Relaxed structures: Fddd TiSi2(111) on P-62m TaN(10-11)

5 cells of TiSi2(111) on 4 of TaN(10-11), with [1-21] along [1-10-1]; the film is strained by +0.7% and −1.8% in the plane and +0.5% along its normal. The learned potential PET-MAD placed the film on the substrate, for up to three pairs of terminations. DFT then relaxed up to 6 Å on each side of the interface, with the rest of the substrate held and the rest of the film rigid, and the same atoms of each slab alone.

The strained slab of Fddd TiSi2(111) alone (80 Si and 40 Ti atoms), relaxed in r2SCAN+rVV10:
120
Lattice="7.7891 5.3537 0 -5.1927 10.7074 0 0 0 26.88" pbc="T T F"
Si 1.084 1.406 6.435
Si 3.161 5.689 6.435
Si -0.474 8.901 6.434
Si 5.238 9.972 6.435
Si 1.603 13.184 6.435
Si 0.873 5.412 7.082
Si 6.585 6.483 7.082
Si -2.762 8.624 7.082
Si 2.95 9.695 7.082
Si -0.685 12.907 7.082
Ti 2.355 3.365 7.402
Ti -1.28 6.578 7.402
Ti 4.432 7.648 7.402
Ti 0.797 10.861 7.402
Ti 2.874 15.144 7.402
Ti -0.59 3.536 8.191
Ti 5.122 4.607 8.191
Ti 1.487 7.819 8.191
Ti -2.148 11.031 8.191
Ti 3.564 12.102 8.191
Si 0.827 1.467 8.782
Si 2.904 5.75 8.782
Si -0.731 8.962 8.782
Si 4.981 10.033 8.782
Si 1.346 13.245 8.782
Si 3.549 2.719 9.537
Si -0.086 5.931 9.537
Si 5.626 7.002 9.538
Si -3.721 9.143 9.537
Si 1.991 10.214 9.537
Si 1.357 3.912 9.847
Si 7.069 4.983 9.847
Si -2.278 7.125 9.847
Si 3.434 8.195 9.847
Si -0.201 11.408 9.847
Si -1.578 4.089 10.801
Si 4.134 5.16 10.801
Si 0.499 8.372 10.801
Si -3.136 11.584 10.801
Si 2.576 12.655 10.801
Ti -0.208 1.993 11.115
Ti 1.869 6.276 11.115
Ti -1.766 9.488 11.115
Ti 3.946 10.559 11.115
Ti 0.312 13.771 11.115
Ti 2.548 3.277 12.036
Ti -1.087 6.489 12.036
Ti 4.625 7.56 12.036
Ti 0.99 10.772 12.036
Ti 3.067 15.055 12.036
Si 0.302 4.4 12.367
Si 6.014 5.471 12.367
Si -3.333 7.612 12.367
Si 2.379 8.683 12.367
Si -1.256 11.895 12.367
Si 0.951 1.391 13.29
Si 3.028 5.674 13.29
Si -0.607 8.886 13.29
Si 5.105 9.957 13.29
Si 1.47 13.169 13.29
Si -1.204 2.586 13.591
Si 4.508 3.657 13.591
Si 0.874 6.869 13.591
Si -2.761 10.081 13.591
Si 2.951 11.152 13.591
Si 1.519 3.859 14.508
Si -2.116 7.071 14.508
Si 3.596 8.142 14.508
Si -0.039 11.354 14.508
Si 2.039 15.637 14.508
Ti -0.721 4.981 14.847
Ti 4.991 6.052 14.847
Ti 1.356 9.264 14.847
Ti -2.279 12.476 14.847
Ti 3.433 13.547 14.847
Ti -0.043 1.967 15.742
Ti 2.034 6.25 15.742
Ti -1.601 9.463 15.742
Ti 4.112 10.533 15.742
Ti 0.477 13.746 15.742
Si 3.389 4.15 16.063
Si -0.246 7.362 16.063
Si 5.466 8.433 16.063
Si -3.881 10.574 16.063
Si 1.831 11.645 16.063
Si 0.467 4.35 17.023
Si 6.179 5.421 17.023
Si -3.168 7.563 17.023
Si 2.544 8.633 17.023
Si -1.091 11.846 17.023
Si 1.926 2.321 17.32
Si -1.709 5.533 17.32
Si 4.003 6.604 17.32
Si 0.368 9.816 17.32
Si 2.445 14.099 17.32
Si -1.049 2.531 18.042
Si 4.663 3.602 18.042
Si 1.028 6.814 18.042
Si -2.607 10.026 18.042
Si 3.105 11.097 18.042
Ti 0.346 0.423 18.66
Ti 2.423 4.706 18.66
Ti -1.212 7.919 18.66
Ti 4.5 8.989 18.66
Ti 0.865 12.202 18.66
Ti -0.522 4.873 19.447
Ti 5.19 5.944 19.447
Ti 1.555 9.156 19.447
Ti -2.08 12.369 19.447
Ti 3.632 13.439 19.447
Si 0.981 2.849 19.809
Si -2.654 6.061 19.809
Si 3.058 7.132 19.809
Si -0.577 10.344 19.809
Si 1.5 14.627 19.809
Si 4.396 3.628 20.376
Si 0.761 6.84 20.376
Si 6.473 7.911 20.376
Si -2.873 10.052 20.376
Si 2.839 11.123 20.376
